Relaxed structures from a DFT study of PH adsorbed on Si-terminated hexagonal MoSi2(10-11)

They can include metastable forms and reference structures, such as a clean host or a free molecule. Learned potentials proposed many of the starting structures, and made any amorphous part.

A slab (HMo18PSi42), relaxed in rev-vdW-DF2 with the first 27 atoms held:
62
Lattice="10.3614 0 0 -1.1248 10.3002 0 0 0 22.5" pbc="T T F"
Si 4.466 0.665 6
Si 9.451 2.389 6.018
Si 7.545 4.098 6
Si 2.169 5.822 6.018
Si 0.262 7.532 6
Si 5.248 9.255 6.018
Si 1.502 1.751 6.596
Si 4.58 5.184 6.596
Si 7.659 8.617 6.596
Si 7.383 1.099 7.139
Mo 5.476 2.832 7.148
Si 0.1 4.532 7.139
Mo 8.555 6.265 7.148
Si 3.179 7.965 7.139
Mo 1.273 9.699 7.148
Mo 9.818 0.487 7.717
Mo 2.536 3.92 7.717
Mo 5.614 7.354 7.717
Si 3.408 1.566 8.296
Mo 8.417 3.292 8.287
Si 6.487 4.999 8.296
Mo 1.134 6.726 8.287
Si -0.796 8.433 8.296
Mo 4.213 10.159 8.287
Si 0.491 2.657 8.839
Si 3.57 6.09 8.839
Si 6.649 9.524 8.839
Si 1.394 0.371 9.366
Si 6.357 2.104 9.428
Si 4.46 3.804 9.361
Si 9.437 5.535 9.424
Si 7.547 7.24 9.373
Si 2.163 8.963 9.424
Si 8.777 1.471 10.046
Si 1.489 4.92 10.082
Si 4.571 8.334 10.081
Mo 2.348 2.557 10.479
Mo 5.427 5.97 10.511
Mo 8.496 9.426 10.483
Si 4.276 0.834 10.574
Si 7.343 4.248 10.612
Si 0.077 7.709 10.582
Mo 6.704 0.191 11.166
Mo 9.796 3.636 11.155
Mo 2.507 7.073 11.19
Mo 5.216 3.01 11.622
Mo 8.345 6.5 11.604
Mo 1.05 9.919 11.604
Si 0.293 1.275 11.838
Si 3.374 4.719 11.834
Si 6.456 8.152 11.841
Si 0.379 5.854 12.226
Si 3.473 9.311 12.23
Si 7.693 2.373 12.275
Si 3.092 1.7 12.823
Si 1.489 3.484 12.821
Si 4.547 6.902 12.842
Si 9.39 8.608 12.825
Si 8.772 0.015 12.851
Si 6.425 5.433 12.936
H 5.09 2.789 13.614
P 6.498 3.379 13.958

A slab (HMo18PSi42), relaxed in rev-vdW-DF2 with the first 27 atoms held:
62
Lattice="10.3614 0 0 -1.1248 10.3002 0 0 0 22.5" pbc="T T F"
Si 4.466 0.665 6
Si 9.451 2.389 6.018
Si 7.545 4.098 6
Si 2.169 5.822 6.018
Si 0.262 7.532 6
Si 5.248 9.255 6.018
Si 1.502 1.751 6.596
Si 4.58 5.184 6.596
Si 7.659 8.617 6.596
Si 7.383 1.099 7.139
Mo 5.476 2.832 7.148
Si 0.1 4.532 7.139
Mo 8.555 6.265 7.148
Si 3.179 7.965 7.139
Mo 1.273 9.699 7.148
Mo 9.818 0.487 7.717
Mo 2.536 3.92 7.717
Mo 5.614 7.354 7.717
Si 3.408 1.566 8.296
Mo 8.417 3.292 8.287
Si 6.487 4.999 8.296
Mo 1.134 6.726 8.287
Si -0.796 8.433 8.296
Mo 4.213 10.159 8.287
Si 0.491 2.657 8.839
Si 3.57 6.09 8.839
Si 6.649 9.524 8.839
Si 4.475 3.806 9.348
Si 1.388 0.369 9.375
Si 6.357 2.071 9.412
Si 9.444 5.551 9.43
Si 7.535 7.228 9.409
Si 2.167 8.966 9.428
Si 8.77 1.477 10.109
Si 1.48 4.927 10.066
Si 4.592 8.352 10.097
Mo 2.321 2.566 10.493
Si 7.31 4.195 10.535
Mo 5.452 5.975 10.488
Mo 8.492 9.412 10.499
Si 4.261 0.83 10.574
Si 0.075 7.697 10.604
Mo 9.792 3.663 11.12
Mo 6.707 0.189 11.201
Mo 2.542 7.071 11.168
Mo 5.215 3.036 11.571
Mo 1.044 9.919 11.613
Mo 8.419 6.399 11.704
Si 3.367 4.699 11.788
Si 0.306 1.298 11.879
Si 6.556 8.146 11.883
Si 3.439 9.317 12.237
Si 7.567 2.393 12.329
Si 0.519 5.87 12.268
Si 3.203 1.738 12.829
Si 4.626 6.985 12.809
Si 8.806 0.067 12.871
Si 1.431 3.496 12.864
Si 5.975 5.016 12.885
Si 9.357 8.596 12.858
P 8.598 4.285 13.188
H 9.326 4.276 14.425

A slab (HMo18PSi42), relaxed in rev-vdW-DF2 with the first 27 atoms held:
62
Lattice="10.3614 0 0 -1.1248 10.3002 0 0 0 22.5" pbc="T T F"
Si 4.466 0.665 6
Si 9.451 2.389 6.018
Si 7.545 4.098 6
Si 2.169 5.822 6.018
Si 0.262 7.532 6
Si 5.248 9.255 6.018
Si 1.502 1.751 6.596
Si 4.58 5.184 6.596
Si 7.659 8.617 6.596
Si 7.383 1.099 7.139
Mo 5.476 2.832 7.148
Si 0.1 4.532 7.139
Mo 8.555 6.265 7.148
Si 3.179 7.965 7.139
Mo 1.273 9.699 7.148
Mo 9.818 0.487 7.717
Mo 2.536 3.92 7.717
Mo 5.614 7.354 7.717
Si 3.408 1.566 8.296
Mo 8.417 3.292 8.287
Si 6.487 4.999 8.296
Mo 1.134 6.726 8.287
Si -0.796 8.433 8.296
Mo 4.213 10.159 8.287
Si 0.491 2.657 8.839
Si 3.57 6.09 8.839
Si 6.649 9.524 8.839
Si 1.391 0.372 9.372
Si 6.36 2.101 9.436
Si 4.469 3.808 9.375
Si 9.439 5.537 9.422
Si 7.547 7.238 9.368
Si 2.163 8.975 9.418
Si 8.763 1.479 10.064
Si 1.48 4.908 10.075
Si 4.563 8.343 10.077
Mo 2.369 2.558 10.506
Mo 5.418 5.985 10.473
Mo 8.496 9.428 10.482
Si 4.266 0.844 10.627
Si 7.346 4.271 10.596
Si 0.058 7.689 10.57
Mo 9.776 3.625 11.142
Mo 6.71 0.172 11.153
Mo 2.49 7.064 11.169
Mo 8.336 6.494 11.606
Mo 1.029 9.89 11.601
Mo 5.294 3.088 11.674
Si 3.363 4.72 11.828
Si 6.479 8.144 11.827
Si 0.265 1.272 11.856
Si 7.703 2.383 12.224
Si 0.365 5.845 12.239
Si 3.447 9.241 12.22
Si 8.753 0.023 12.85
Si 1.374 3.494 12.82
Si 6.328 5.245 12.833
Si 4.535 6.875 12.824
Si 9.364 8.592 12.825
Si 2.778 1.572 12.962
P 4.617 2.301 14.013
H 5.14 0.956 14.098

A slab (HMo18PSi42), relaxed in rev-vdW-DF2 with the first 27 atoms held:
62
Lattice="10.3614 0 0 -1.1248 10.3002 0 0 0 22.5" pbc="T T F"
Si 4.466 0.665 6
Si 9.451 2.389 6.018
Si 7.545 4.098 6
Si 2.169 5.822 6.018
Si 0.262 7.532 6
Si 5.248 9.255 6.018
Si 1.502 1.751 6.596
Si 4.58 5.184 6.596
Si 7.659 8.617 6.596
Si 7.383 1.099 7.139
Mo 5.476 2.832 7.148
Si 0.1 4.532 7.139
Mo 8.555 6.265 7.148
Si 3.179 7.965 7.139
Mo 1.273 9.699 7.148
Mo 9.818 0.487 7.717
Mo 2.536 3.92 7.717
Mo 5.614 7.354 7.717
Si 3.408 1.566 8.296
Mo 8.417 3.292 8.287
Si 6.487 4.999 8.296
Mo 1.134 6.726 8.287
Si -0.796 8.433 8.296
Mo 4.213 10.159 8.287
Si 0.491 2.657 8.839
Si 3.57 6.09 8.839
Si 6.649 9.524 8.839
Si 1.393 0.373 9.364
Si 6.361 2.111 9.425
Si 4.457 3.812 9.358
Si 9.436 5.532 9.424
Si 7.547 7.237 9.372
Si 2.159 8.961 9.424
Si 8.775 1.472 10.04
Si 1.492 4.919 10.083
Si 4.564 8.333 10.077
Mo 2.341 2.556 10.476
Mo 5.436 5.975 10.527
Mo 8.494 9.429 10.486
Si 4.269 0.829 10.559
Si 0.083 7.713 10.579
Si 7.33 4.242 10.667
Mo 6.7 0.195 11.158
Mo 9.799 3.64 11.152
Mo 2.505 7.07 11.184
Mo 5.198 2.971 11.6
Mo 8.357 6.523 11.605
Mo 1.048 9.929 11.603
Si 0.292 1.281 11.837
Si 3.388 4.702 11.835
Si 6.456 8.171 11.812
Si 0.383 5.844 12.218
Si 3.461 9.324 12.231
Si 7.73 2.331 12.298
Si 3.166 1.718 12.822
Si 1.493 3.46 12.818
Si 4.526 6.928 12.813
Si 9.408 8.618 12.827
Si 8.779 0.005 12.862
Si 6.501 5.669 13.077
P 6.378 3.472 13.691
H 5.966 3.057 14.989
